Relaxed structures from a DFT study of an adlayer of atomic Cl on W(110)

They can include metastable forms and reference structures, such as a clean host or a free molecule. Learned potentials proposed many of the starting structures, and made any amorphous part.

A slab (ClW64), relaxed in rev-vdW-DF2 with the first 32 atoms held:
65
Lattice="10.9878 0 0 -3.6626 10.3594 0 0 0 22.5" pbc="T T F"
W 0 0 6
W 2.747 0 6
W 5.494 0 6
W 8.241 0 6
W -0.916 2.59 6
W 1.831 2.59 6
W 4.578 2.59 6
W 7.325 2.59 6
W -1.831 5.18 6
W 0.916 5.18 6
W 3.663 5.18 6
W 6.41 5.18 6
W -2.747 7.769 6
W 0 7.769 6
W 2.747 7.769 6
W 5.494 7.769 6
W 0.916 1.295 8.243
W 3.663 1.295 8.243
W 6.41 1.295 8.243
W 9.156 1.295 8.243
W 0 3.885 8.243
W 2.747 3.885 8.243
W 5.494 3.885 8.243
W 8.241 3.885 8.243
W -0.916 6.475 8.243
W 1.831 6.475 8.243
W 4.578 6.475 8.243
W 7.325 6.475 8.243
W -1.831 9.064 8.243
W 0.916 9.064 8.243
W 3.663 9.064 8.243
W 6.41 9.064 8.243
W 0.001 0.002 10.483
W 5.493 0.001 10.504
W 8.239 0.004 10.49
W -0.913 2.59 10.487
W 1.834 2.588 10.486
W 4.583 2.584 10.499
W 7.336 2.593 10.48
W -1.831 5.18 10.492
W 0.917 5.178 10.487
W 3.661 5.178 10.483
W 6.409 5.179 10.491
W -2.747 7.77 10.491
W 0.001 7.758 10.48
W 2.743 7.77 10.491
W 5.493 7.77 10.487
W -0.909 10.357 10.499
W 5.497 3.899 12.646
W -1.844 9.057 12.646
W 0.916 1.286 12.656
W 3.6 1.339 12.682
W 6.444 1.288 12.687
W 9.148 1.287 12.656
W 0.004 3.882 12.652
W 2.755 3.888 12.656
W 8.241 3.88 12.653
W -0.911 6.476 12.653
W 1.836 6.486 12.656
W 4.58 6.469 12.658
W 7.332 6.47 12.659
W 0.934 9.035 12.687
W 3.715 9.027 12.652
W 6.415 9.065 12.658
Cl 4.902 0.418 14.588

A slab (ClW64), relaxed in rev-vdW-DF2 with the first 32 atoms held:
65
Lattice="10.9878 0 0 -3.6626 10.3594 0 0 0 22.5" pbc="T T F"
W 0 0 6
W 2.747 0 6
W 5.494 0 6
W 8.241 0 6
W -0.916 2.59 6
W 1.831 2.59 6
W 4.578 2.59 6
W 7.325 2.59 6
W -1.831 5.18 6
W 0.916 5.18 6
W 3.663 5.18 6
W 6.41 5.18 6
W -2.747 7.769 6
W 0 7.769 6
W 2.747 7.769 6
W 5.494 7.769 6
W 0.916 1.295 8.243
W 3.663 1.295 8.243
W 6.41 1.295 8.243
W 9.156 1.295 8.243
W 0 3.885 8.243
W 2.747 3.885 8.243
W 5.494 3.885 8.243
W 8.241 3.885 8.243
W -0.916 6.475 8.243
W 1.831 6.475 8.243
W 4.578 6.475 8.243
W 7.325 6.475 8.243
W -1.831 9.064 8.243
W 0.916 9.064 8.243
W 3.663 9.064 8.243
W 6.41 9.064 8.243
W 0.001 -0.001 10.487
W 2.751 0 10.49
W 5.493 0.011 10.48
W 8.24 -0.001 10.49
W -0.915 2.59 10.491
W 1.833 2.592 10.483
W 4.578 2.591 10.487
W 7.325 2.59 10.492
W 0.912 5.185 10.499
W 3.661 5.181 10.486
W 6.408 5.18 10.487
W 9.146 5.176 10.48
W -2.745 7.765 10.49
W 0.001 7.769 10.502
W 2.74 7.772 10.499
W 5.493 7.767 10.482
W -0.003 3.869 12.646
W 3.675 9.071 12.647
W 0.915 1.301 12.658
W 3.658 1.282 12.657
W 6.404 1.292 12.653
W 9.149 1.299 12.659
W 2.738 3.881 12.656
W 5.49 3.887 12.651
W 8.239 3.888 12.652
W 1.892 6.429 12.681
W -0.951 6.479 12.687
W 4.577 6.484 12.656
W 7.333 6.482 12.657
W -1.883 9.1 12.651
W 0.897 9.093 12.686
W 6.404 9.063 12.658
Cl 0.584 7.344 14.587

A slab (Cl4W64), relaxed in rev-vdW-DF2 with the first 32 atoms held:
68
Lattice="10.9878 0 0 -3.6626 10.3594 0 0 0 22.5" pbc="T T F"
W 0 0 6
W 2.747 0 6
W 5.494 0 6
W 8.241 0 6
W -0.916 2.59 6
W 1.831 2.59 6
W 4.578 2.59 6
W 7.325 2.59 6
W -1.831 5.18 6
W 0.916 5.18 6
W 3.663 5.18 6
W 6.41 5.18 6
W -2.747 7.769 6
W 0 7.769 6
W 2.747 7.769 6
W 5.494 7.769 6
W 0.916 1.295 8.243
W 3.663 1.295 8.243
W 6.41 1.295 8.243
W 9.156 1.295 8.243
W 0 3.885 8.243
W 2.747 3.885 8.243
W 5.494 3.885 8.243
W 8.241 3.885 8.243
W -0.916 6.475 8.243
W 1.831 6.475 8.243
W 4.578 6.475 8.243
W 7.325 6.475 8.243
W -1.831 9.064 8.243
W 0.916 9.064 8.243
W 3.663 9.064 8.243
W 6.41 9.064 8.243
W -0.001 0 10.488
W 2.753 -0.001 10.498
W 5.493 0 10.488
W 8.247 0 10.498
W -0.914 2.583 10.498
W 1.847 2.578 10.469
W 4.58 2.583 10.498
W 7.341 2.578 10.469
W -1.832 5.18 10.488
W 0.922 5.179 10.498
W 3.662 5.179 10.488
W 6.416 5.179 10.498
W -2.745 7.763 10.498
W 0.016 7.758 10.469
W 2.748 7.763 10.498
W 5.51 7.758 10.469
W 0.043 3.853 12.619
W 5.537 3.853 12.619
W -1.788 9.033 12.619
W 3.706 9.033 12.62
W 0.948 1.262 12.678
W 3.6 1.338 12.691
W 6.443 1.262 12.679
W 9.095 1.337 12.69
W 2.787 3.863 12.678
W 8.281 3.863 12.678
W -0.883 6.443 12.678
W 4.611 6.442 12.678
W 1.77 6.517 12.69
W 7.264 6.517 12.691
W 0.957 9.042 12.679
W 6.45 9.043 12.678
Cl 4.882 0.432 14.606
Cl 10.377 0.432 14.606
Cl 3.051 5.612 14.606
Cl 8.545 5.611 14.606

A slab (Cl4W64), relaxed in rev-vdW-DF2 with the first 32 atoms held:
68
Lattice="10.9878 0 0 -3.6626 10.3594 0 0 0 22.5" pbc="T T F"
W 0 0 6
W 2.747 0 6
W 5.494 0 6
W 8.241 0 6
W -0.916 2.59 6
W 1.831 2.59 6
W 4.578 2.59 6
W 7.325 2.59 6
W -1.831 5.18 6
W 0.916 5.18 6
W 3.663 5.18 6
W 6.41 5.18 6
W -2.747 7.769 6
W 0 7.769 6
W 2.747 7.769 6
W 5.494 7.769 6
W 0.916 1.295 8.243
W 3.663 1.295 8.243
W 6.41 1.295 8.243
W 9.156 1.295 8.243
W 0 3.885 8.243
W 2.747 3.885 8.243
W 5.494 3.885 8.243
W 8.241 3.885 8.243
W -0.916 6.475 8.243
W 1.831 6.475 8.243
W 4.578 6.475 8.243
W 7.325 6.475 8.243
W -1.831 9.064 8.243
W 0.916 9.064 8.243
W 3.663 9.064 8.243
W 6.41 9.064 8.243
W 0.004 0.008 10.488
W 2.742 0 10.494
W 5.479 0.002 10.479
W 8.241 0.009 10.493
W 1.831 2.582 10.493
W 4.592 2.588 10.48
W 7.33 2.59 10.494
W 10.068 2.583 10.488
W -1.828 5.188 10.488
W 0.911 5.18 10.494
W 3.648 5.181 10.479
W 6.409 5.188 10.493
W -0.001 7.761 10.493
W 2.761 7.768 10.48
W 5.498 7.77 10.495
W 8.237 7.761 10.488
W 2.793 3.872 12.633
W 5.447 3.898 12.633
W 0.962 9.052 12.633
W 3.616 9.078 12.633
W 9.212 1.23 12.682
W 3.699 1.297 12.694
W 6.373 1.293 12.695
W 0.859 1.359 12.682
W 0.049 3.872 12.665
W 8.192 3.897 12.665
W 7.382 6.411 12.682
W -0.972 6.54 12.682
W 1.868 6.477 12.694
W 4.542 6.473 12.695
W -1.783 9.052 12.665
W 6.36 9.077 12.665
Cl 2.148 0.429 14.584
Cl 7.923 2.16 14.584
Cl 0.317 5.61 14.584
Cl 6.092 7.34 14.584

A slab (Cl4W64), relaxed in rev-vdW-DF2 with the first 32 atoms held:
68
Lattice="10.9878 0 0 -3.6626 10.3594 0 0 0 22.5" pbc="T T F"
W 0 0 6
W 2.747 0 6
W 5.494 0 6
W 8.241 0 6
W -0.916 2.59 6
W 1.831 2.59 6
W 4.578 2.59 6
W 7.325 2.59 6
W -1.831 5.18 6
W 0.916 5.18 6
W 3.663 5.18 6
W 6.41 5.18 6
W -2.747 7.769 6
W 0 7.769 6
W 2.747 7.769 6
W 5.494 7.769 6
W 0.916 1.295 8.243
W 3.663 1.295 8.243
W 6.41 1.295 8.243
W 9.156 1.295 8.243
W 0 3.885 8.243
W 2.747 3.885 8.243
W 5.494 3.885 8.243
W 8.241 3.885 8.243
W -0.916 6.475 8.243
W 1.831 6.475 8.243
W 4.578 6.475 8.243
W 7.325 6.475 8.243
W -1.831 9.064 8.243
W 0.916 9.064 8.243
W 3.663 9.064 8.243
W 6.41 9.064 8.243
W 8.243 0 10.502
W -0.914 2.586 10.496
W 1.844 2.58 10.471
W 4.581 2.589 10.489
W 7.328 2.586 10.471
W 0.919 5.179 10.496
W 3.664 5.183 10.489
W 6.414 5.183 10.496
W 9.153 5.182 10.488
W 0.004 7.768 10.471
W 2.748 7.767 10.503
W 5.504 7.762 10.464
W 8.239 7.764 10.496
W -0.915 10.357 10.489
W 1.834 10.357 10.491
W 7.322 10.356 10.489
W 3.614 1.328 12.649
W 5.522 3.822 12.63
W 0.036 3.859 12.626
W 3.724 9.021 12.643
W -1.764 9.057 12.63
W 0.935 1.276 12.69
W 6.391 1.3 12.683
W 9.118 1.357 12.668
W 2.77 3.872 12.69
W 8.278 3.859 12.679
W -0.879 6.447 12.679
W 4.602 6.45 12.681
W 1.759 6.488 12.668
W 7.248 6.529 12.684
W 6.439 9.049 12.681
W 0.904 9.079 12.683
Cl 10.361 0.422 14.608
Cl 3.055 5.628 14.608
Cl 8.537 5.617 14.592
Cl 2.459 9.914 14.601

A slab (Cl4W64), relaxed in rev-vdW-DF2 with the first 32 atoms held:
68
Lattice="10.9878 0 0 -3.6626 10.3594 0 0 0 22.5" pbc="T T F"
W 0 0 6
W 2.747 0 6
W 5.494 0 6
W 8.241 0 6
W -0.916 2.59 6
W 1.831 2.59 6
W 4.578 2.59 6
W 7.325 2.59 6
W -1.831 5.18 6
W 0.916 5.18 6
W 3.663 5.18 6
W 6.41 5.18 6
W -2.747 7.769 6
W 0 7.769 6
W 2.747 7.769 6
W 5.494 7.769 6
W 0.916 1.295 8.243
W 3.663 1.295 8.243
W 6.41 1.295 8.243
W 9.156 1.295 8.243
W 0 3.885 8.243
W 2.747 3.885 8.243
W 5.494 3.885 8.243
W 8.241 3.885 8.243
W -0.916 6.475 8.243
W 1.831 6.475 8.243
W 4.578 6.475 8.243
W 7.325 6.475 8.243
W -1.831 9.064 8.243
W 0.916 9.064 8.243
W 3.663 9.064 8.243
W 6.41 9.064 8.243
W 2.747 0 10.473
W 5.496 0.002 10.495
W 8.241 0 10.467
W 1.831 2.59 10.49
W 4.584 2.59 10.488
W 7.325 2.59 10.503
W 10.066 2.59 10.489
W 0.916 5.18 10.473
W 3.665 5.181 10.495
W 6.409 5.18 10.467
W 9.154 5.178 10.495
W 0 7.77 10.49
W 2.753 7.77 10.488
W 5.494 7.77 10.503
W 8.235 7.77 10.488
W 7.323 10.358 10.495
W 0.973 1.295 12.637
W 2.689 3.886 12.637
W -0.858 6.474 12.637
W 0.858 9.065 12.637
W 6.457 1.221 12.661
W 3.645 1.308 12.685
W 9.189 1.28 12.678
W 0.017 3.872 12.685
W 5.461 3.9 12.677
W 8.192 3.959 12.661
W 4.626 6.401 12.661
W 1.814 6.488 12.685
W 7.358 6.459 12.678
W -1.814 9.052 12.685
W 3.63 9.08 12.677
W 6.361 9.139 12.661
Cl 5.213 2.161 14.6
Cl 9.437 3.019 14.6
Cl 3.382 7.341 14.6
Cl 7.606 8.199 14.6

A slab (Cl6W64), relaxed in rev-vdW-DF2 with the first 32 atoms held:
70
Lattice="10.9878 0 0 -3.6626 10.3594 0 0 0 22.5" pbc="T T F"
W 0 0 6
W 2.747 0 6
W 5.494 0 6
W 8.241 0 6
W -0.916 2.59 6
W 1.831 2.59 6
W 4.578 2.59 6
W 7.325 2.59 6
W -1.831 5.18 6
W 0.916 5.18 6
W 3.663 5.18 6
W 6.41 5.18 6
W -2.747 7.769 6
W 0 7.769 6
W 2.747 7.769 6
W 5.494 7.769 6
W 0.916 1.295 8.243
W 3.663 1.295 8.243
W 6.41 1.295 8.243
W 9.156 1.295 8.243
W 0 3.885 8.243
W 2.747 3.885 8.243
W 5.494 3.885 8.243
W 8.241 3.885 8.243
W -0.916 6.475 8.243
W 1.831 6.475 8.243
W 4.578 6.475 8.243
W 7.325 6.475 8.243
W -1.831 9.064 8.243
W 0.916 9.064 8.243
W 3.663 9.064 8.243
W 6.41 9.064 8.243
W 8.254 0.005 10.481
W 1.84 2.585 10.507
W 4.585 2.584 10.486
W 7.322 2.592 10.497
W 10.064 2.596 10.504
W 0.916 5.165 10.481
W 3.662 5.174 10.485
W 6.428 5.167 10.463
W 9.153 5.182 10.497
W -2.739 7.765 10.486
W 0.001 7.78 10.483
W 2.744 7.772 10.481
W 5.499 7.772 10.485
W -3.655 10.353 10.507
W -0.91 10.355 10.513
W 1.822 10.355 10.483
W 6.421 1.285 12.645
W 4.613 6.45 12.604
W -0.902 6.467 12.646
W 9.222 1.237 12.68
W 0.849 1.342 12.666
W 3.767 1.288 12.714
W 0.077 3.843 12.68
W 5.488 3.906 12.661
W 8.183 3.926 12.737
W 2.706 3.962 12.683
W 1.877 6.462 12.661
W 7.303 6.473 12.661
W -1.79 8.968 12.714
W 3.69 9.026 12.661
W 0.891 9.082 12.667
W 6.324 9.077 12.683
Cl 2.107 0.453 14.575
Cl 7.884 2.066 14.602
Cl 4.019 3.192 14.649
Cl -1.152 4.827 14.602
Cl 7.487 8.096 14.649
Cl 2.155 8.188 14.593

A slab (Cl6W64), relaxed in rev-vdW-DF2 with the first 32 atoms held:
70
Lattice="10.9878 0 0 -3.6626 10.3594 0 0 0 22.5" pbc="T T F"
W 0 0 6
W 2.747 0 6
W 5.494 0 6
W 8.241 0 6
W -0.916 2.59 6
W 1.831 2.59 6
W 4.578 2.59 6
W 7.325 2.59 6
W -1.831 5.18 6
W 0.916 5.18 6
W 3.663 5.18 6
W 6.41 5.18 6
W -2.747 7.769 6
W 0 7.769 6
W 2.747 7.769 6
W 5.494 7.769 6
W 0.916 1.295 8.243
W 3.663 1.295 8.243
W 6.41 1.295 8.243
W 9.156 1.295 8.243
W 0 3.885 8.243
W 2.747 3.885 8.243
W 5.494 3.885 8.243
W 8.241 3.885 8.243
W -0.916 6.475 8.243
W 1.831 6.475 8.243
W 4.578 6.475 8.243
W 7.325 6.475 8.243
W -1.831 9.064 8.243
W 0.916 9.064 8.243
W 3.663 9.064 8.243
W 6.41 9.064 8.243
W 0.005 0.003 10.484
W 2.752 0.015 10.476
W 8.239 0.015 10.481
W 1.839 2.597 10.488
W 4.59 2.583 10.507
W 7.333 2.589 10.503
W 10.069 2.59 10.482
W -1.828 5.18 10.482
W 0.907 5.18 10.503
W 3.65 5.186 10.506
W 6.401 5.173 10.487
W 0.002 7.755 10.481
W 2.741 7.771 10.494
W 5.489 7.754 10.476
W 8.236 7.767 10.484
W 1.838 10.358 10.494
W -1.813 9.036 12.64
W 6.391 9.093 12.64
W 0.938 1.237 12.661
W 6.464 1.229 12.743
W 3.572 1.325 12.683
W 9.133 1.296 12.674
W 2.813 3.832 12.672
W -0.053 3.908 12.664
W 5.428 3.938 12.672
W 8.293 3.862 12.664
W 4.669 6.445 12.683
W -0.893 6.474 12.674
W 1.777 6.54 12.743
W 7.303 6.533 12.662
W 0.896 9.075 12.652
W 3.682 9.053 12.652
Cl 4.817 0.365 14.606
Cl 10.401 0.422 14.617
Cl 6.758 3.133 14.593
Cl 1.482 4.638 14.593
Cl -2.16 7.347 14.617
Cl 3.423 7.404 14.606

A slab (Cl6W64), relaxed in rev-vdW-DF2 with the first 32 atoms held:
70
Lattice="10.9878 0 0 -3.6626 10.3594 0 0 0 22.5" pbc="T T F"
W 0 0 6
W 2.747 0 6
W 5.494 0 6
W 8.241 0 6
W -0.916 2.59 6
W 1.831 2.59 6
W 4.578 2.59 6
W 7.325 2.59 6
W -1.831 5.18 6
W 0.916 5.18 6
W 3.663 5.18 6
W 6.41 5.18 6
W -2.747 7.769 6
W 0 7.769 6
W 2.747 7.769 6
W 5.494 7.769 6
W 0.916 1.295 8.243
W 3.663 1.295 8.243
W 6.41 1.295 8.243
W 9.156 1.295 8.243
W 0 3.885 8.243
W 2.747 3.885 8.243
W 5.494 3.885 8.243
W 8.241 3.885 8.243
W -0.916 6.475 8.243
W 1.831 6.475 8.243
W 4.578 6.475 8.243
W 7.325 6.475 8.243
W -1.831 9.064 8.243
W 0.916 9.064 8.243
W 3.663 9.064 8.243
W 6.41 9.064 8.243
W 0.011 0.002 10.488
W 2.755 0.011 10.482
W -0.916 2.59 10.483
W 1.84 2.598 10.483
W 4.595 2.579 10.512
W 7.333 2.585 10.498
W -1.822 5.177 10.477
W 0.912 5.182 10.503
W 3.658 5.168 10.483
W 6.402 5.169 10.482
W 0.005 7.762 10.476
W 2.747 7.77 10.483
W 5.495 7.758 10.488
W 8.236 7.773 10.49
W 1.839 10.354 10.499
W 4.585 10.355 10.508
W 7.369 6.478 12.632
W -1.821 9.023 12.632
W 0.948 1.238 12.662
W 3.572 1.323 12.673
W 9.141 1.307 12.662
W 2.816 3.836 12.674
W -0.047 3.91 12.665
W 8.296 3.858 12.668
W 5.437 3.961 12.673
W -0.905 6.467 12.682
W 1.791 6.511 12.664
W 4.643 6.464 12.661
W 0.959 9.022 12.668
W 3.646 9.076 12.663
W 6.398 9.072 12.738
W 6.475 1.249 12.752
Cl 4.801 0.365 14.594
Cl 10.447 0.522 14.621
Cl 6.75 3.121 14.594
Cl 1.535 4.742 14.583
Cl -2.146 7.344 14.646
Cl 4.822 8.106 14.623

A slab (Cl6W64), relaxed in rev-vdW-DF2 with the first 32 atoms held:
70
Lattice="10.9878 0 0 -3.6626 10.3594 0 0 0 22.5" pbc="T T F"
W 0 0 6
W 2.747 0 6
W 5.494 0 6
W 8.241 0 6
W -0.916 2.59 6
W 1.831 2.59 6
W 4.578 2.59 6
W 7.325 2.59 6
W -1.831 5.18 6
W 0.916 5.18 6
W 3.663 5.18 6
W 6.41 5.18 6
W -2.747 7.769 6
W 0 7.769 6
W 2.747 7.769 6
W 5.494 7.769 6
W 0.916 1.295 8.243
W 3.663 1.295 8.243
W 6.41 1.295 8.243
W 9.156 1.295 8.243
W 0 3.885 8.243
W 2.747 3.885 8.243
W 5.494 3.885 8.243
W 8.241 3.885 8.243
W -0.916 6.475 8.243
W 1.831 6.475 8.243
W 4.578 6.475 8.243
W 7.325 6.475 8.243
W -1.831 9.064 8.243
W 0.916 9.064 8.243
W 3.663 9.064 8.243
W 6.41 9.064 8.243
W 0.003 0 10.486
W 5.494 0.004 10.492
W -0.908 2.581 10.486
W 1.841 2.58 10.505
W 4.581 2.591 10.488
W 7.333 2.59 10.488
W -1.823 5.169 10.51
W 0.921 5.172 10.51
W 3.654 5.177 10.483
W 6.424 5.184 10.478
W 0.009 7.76 10.501
W 2.757 7.761 10.482
W 5.497 7.772 10.496
W 8.242 7.758 10.48
W -0.907 10.347 10.494
W 4.602 10.352 10.459
W 6.446 1.258 12.604
W 4.6 6.46 12.643
W 9.201 1.244 12.677
W 0.892 1.313 12.652
W 0.052 3.808 12.713
W 5.533 3.843 12.662
W 2.728 3.911 12.655
W 8.153 3.892 12.677
W 7.392 6.423 12.684
W -0.971 6.541 12.664
W 1.936 6.469 12.726
W -1.774 9.039 12.662
W 0.934 9.095 12.663
W 3.649 9.079 12.659
W 6.372 9.072 12.662
W 3.721 1.256 12.756
Cl 2.058 0.347 14.609
Cl 9.275 2.904 14.648
Cl 4.024 3.092 14.597
Cl 0.266 5.628 14.575
Cl 6.098 7.336 14.597
Cl 2.197 8.343 14.668

A slab (Cl8W64), relaxed in rev-vdW-DF2 with the first 32 atoms held:
72
Lattice="10.9878 0 0 -3.6626 10.3594 0 0 0 22.5" pbc="T T F"
W 0 0 6
W 2.747 0 6
W 5.494 0 6
W 8.241 0 6
W -0.916 2.59 6
W 1.831 2.59 6
W 4.578 2.59 6
W 7.325 2.59 6
W -1.831 5.18 6
W 0.916 5.18 6
W 3.663 5.18 6
W 6.41 5.18 6
W -2.747 7.769 6
W 0 7.769 6
W 2.747 7.769 6
W 5.494 7.769 6
W 0.916 1.295 8.243
W 3.663 1.295 8.243
W 6.41 1.295 8.243
W 9.156 1.295 8.243
W 0 3.885 8.243
W 2.747 3.885 8.243
W 5.494 3.885 8.243
W 8.241 3.885 8.243
W -0.916 6.475 8.243
W 1.831 6.475 8.243
W 4.578 6.475 8.243
W 7.325 6.475 8.243
W -1.831 9.064 8.243
W 0.916 9.064 8.243
W 3.663 9.064 8.243
W 6.41 9.064 8.243
W 0.001 -0.001 10.495
W 2.743 0.003 10.485
W 5.495 0 10.495
W 1.832 2.59 10.495
W 4.584 2.586 10.485
W 7.326 2.589 10.495
W 10.068 2.592 10.485
W -1.83 5.18 10.495
W 0.921 5.176 10.485
W 3.664 5.179 10.495
W 6.406 5.183 10.485
W -2.742 7.766 10.485
W 0.001 7.769 10.495
W 2.743 7.772 10.485
W 5.495 7.769 10.495
W 4.584 10.356 10.485
W 0.894 1.31 12.615
W 6.433 1.279 12.615
W 2.771 3.869 12.615
W 8.22 3.9 12.615
W -0.892 6.458 12.615
W 4.558 6.49 12.615
W 6.433 9.048 12.615
W 0.895 9.08 12.615
W 3.664 1.294 12.739
W 9.158 1.294 12.739
W 0.002 3.885 12.739
W 5.496 3.884 12.738
W 1.833 6.474 12.739
W 7.327 6.474 12.739
W -1.83 9.063 12.737
W 3.664 9.064 12.738
Cl 1.998 0.532 14.684
Cl 5.328 2.061 14.683
Cl 9.323 3.122 14.684
Cl 1.665 4.649 14.683
Cl 5.66 5.71 14.684
Cl -1.996 7.24 14.683
Cl 1.998 8.301 14.684
Cl 5.328 9.83 14.683

A slab (Cl8W64), relaxed in rev-vdW-DF2 with the first 32 atoms held:
72
Lattice="10.9878 0 0 -3.6626 10.3594 0 0 0 22.5" pbc="T T F"
W 0 0 6
W 2.747 0 6
W 5.494 0 6
W 8.241 0 6
W -0.916 2.59 6
W 1.831 2.59 6
W 4.578 2.59 6
W 7.325 2.59 6
W -1.831 5.18 6
W 0.916 5.18 6
W 3.663 5.18 6
W 6.41 5.18 6
W -2.747 7.769 6
W 0 7.769 6
W 2.747 7.769 6
W 5.494 7.769 6
W 0.916 1.295 8.243
W 3.663 1.295 8.243
W 6.41 1.295 8.243
W 9.156 1.295 8.243
W 0 3.885 8.243
W 2.747 3.885 8.243
W 5.494 3.885 8.243
W 8.241 3.885 8.243
W -0.916 6.475 8.243
W 1.831 6.475 8.243
W 4.578 6.475 8.243
W 7.325 6.475 8.243
W -1.831 9.064 8.243
W 0.916 9.064 8.243
W 3.663 9.064 8.243
W 6.41 9.064 8.243
W -0.905 2.584 10.497
W 1.849 2.578 10.486
W 4.589 2.584 10.497
W 7.343 2.579 10.485
W -1.813 5.169 10.485
W 0.926 5.174 10.497
W 3.68 5.168 10.485
W 6.42 5.174 10.497
W -2.736 7.764 10.497
W 0.018 7.759 10.484
W 2.757 7.764 10.497
W 5.511 7.758 10.485
W -3.645 10.348 10.485
W 1.849 10.349 10.485
W -0.905 10.353 10.497
W 4.589 10.353 10.497
W 3.652 1.305 12.642
W 9.145 1.305 12.641
W -0.011 3.895 12.642
W 5.482 3.895 12.642
W 1.82 6.485 12.641
W 7.314 6.485 12.641
W -1.842 9.075 12.642
W 3.652 9.075 12.641
W 0.999 1.239 12.708
W 6.492 1.239 12.707
W 2.831 3.828 12.706
W 8.324 3.828 12.706
W -0.833 6.418 12.706
W 4.662 6.419 12.707
W 0.999 9.008 12.707
W 6.493 9.009 12.707
Cl 4.83 0.469 14.62
Cl 10.323 0.47 14.62
Cl 1.168 3.062 14.62
Cl 6.661 3.063 14.62
Cl 2.998 5.651 14.62
Cl 8.493 5.651 14.62
Cl -0.663 8.24 14.62
Cl 4.83 8.239 14.62

A slab (Cl8W64), relaxed in rev-vdW-DF2 with the first 32 atoms held:
72
Lattice="10.9878 0 0 -3.6626 10.3594 0 0 0 22.5" pbc="T T F"
W 0 0 6
W 2.747 0 6
W 5.494 0 6
W 8.241 0 6
W -0.916 2.59 6
W 1.831 2.59 6
W 4.578 2.59 6
W 7.325 2.59 6
W -1.831 5.18 6
W 0.916 5.18 6
W 3.663 5.18 6
W 6.41 5.18 6
W -2.747 7.769 6
W 0 7.769 6
W 2.747 7.769 6
W 5.494 7.769 6
W 0.916 1.295 8.243
W 3.663 1.295 8.243
W 6.41 1.295 8.243
W 9.156 1.295 8.243
W 0 3.885 8.243
W 2.747 3.885 8.243
W 5.494 3.885 8.243
W 8.241 3.885 8.243
W -0.916 6.475 8.243
W 1.831 6.475 8.243
W 4.578 6.475 8.243
W 7.325 6.475 8.243
W -1.831 9.064 8.243
W 0.916 9.064 8.243
W 3.663 9.064 8.243
W 6.41 9.064 8.243
W 2.741 0.006 10.492
W 5.493 0.005 10.501
W 8.239 0.002 10.493
W 10.982 -0.001 10.494
W -0.917 2.595 10.482
W 1.839 2.585 10.5
W 4.588 2.577 10.478
W 7.34 2.589 10.483
W -1.83 5.182 10.493
W 0.92 5.176 10.483
W 3.652 5.182 10.492
W 6.409 5.176 10.483
W -2.744 7.765 10.485
W 0.002 7.769 10.492
W 2.744 7.772 10.48
W 5.493 7.768 10.496
W 0.89 1.302 12.609
W 2.809 3.846 12.618
W 8.231 3.891 12.618
W -0.897 6.456 12.613
W 4.562 6.499 12.625
W 6.426 9.046 12.619
W 0.883 9.063 12.6
W 6.4 1.311 12.651
W 9.149 1.293 12.736
W 0.003 3.888 12.73
W 5.522 3.916 12.659
W 1.839 6.466 12.741
W 7.333 6.476 12.747
W 3.661 9.046 12.73
W -1.835 9.063 12.735
W 3.681 1.308 12.796
Cl 1.929 0.493 14.684
Cl 9.341 3.115 14.682
Cl 1.671 4.652 14.658
Cl 5.652 5.603 14.668
Cl -2.035 7.203 14.677
Cl 1.998 8.258 14.659
Cl 5.302 9.855 14.668
Cl 5.238 1.379 14.833

A slab (Cl8W64), relaxed in rev-vdW-DF2 with the first 32 atoms held:
72
Lattice="10.9878 0 0 -3.6626 10.3594 0 0 0 22.5" pbc="T T F"
W 0 0 6
W 2.747 0 6
W 5.494 0 6
W 8.241 0 6
W -0.916 2.59 6
W 1.831 2.59 6
W 4.578 2.59 6
W 7.325 2.59 6
W -1.831 5.18 6
W 0.916 5.18 6
W 3.663 5.18 6
W 6.41 5.18 6
W -2.747 7.769 6
W 0 7.769 6
W 2.747 7.769 6
W 5.494 7.769 6
W 0.916 1.295 8.243
W 3.663 1.295 8.243
W 6.41 1.295 8.243
W 9.156 1.295 8.243
W 0 3.885 8.243
W 2.747 3.885 8.243
W 5.494 3.885 8.243
W 8.241 3.885 8.243
W -0.916 6.475 8.243
W 1.831 6.475 8.243
W 4.578 6.475 8.243
W 7.325 6.475 8.243
W -1.831 9.064 8.243
W 0.916 9.064 8.243
W 3.663 9.064 8.243
W 6.41 9.064 8.243
W 5.501 0 10.476
W -0.91 2.588 10.489
W 1.84 2.583 10.479
W 4.585 2.587 10.486
W 7.343 2.577 10.474
W -1.829 5.173 10.476
W 0.917 5.177 10.495
W 3.659 5.182 10.499
W 6.414 5.174 10.486
W -2.744 7.771 10.515
W -0.004 7.772 10.507
W 2.75 7.769 10.495
W 5.503 7.764 10.479
W -3.642 10.345 10.475
W -0.916 10.356 10.515
W 4.582 10.355 10.489
W 9.196 1.266 12.585
W 3.678 1.352 12.646
W -0.026 3.903 12.63
W 5.505 3.877 12.6
W 7.278 6.44 12.646
W 1.81 6.49 12.637
W 3.638 9.083 12.629
W 0.944 1.295 12.717
W 6.419 1.294 12.728
W 2.795 3.821 12.711
W 8.245 3.877 12.729
W -0.875 6.386 12.7
W 4.654 6.451 12.712
W 6.42 9.037 12.716
W -1.839 9.07 12.68
W 1.014 9.057 12.702
Cl 3.019 5.633 14.589
Cl -0.476 8.103 14.573
Cl 4.832 0.644 14.699
Cl 8.115 2.03 14.652
Cl 0.993 3.013 14.682
Cl 8.318 5.584 14.703
Cl 4.817 8.411 14.68
Cl -3.104 9.964 14.675
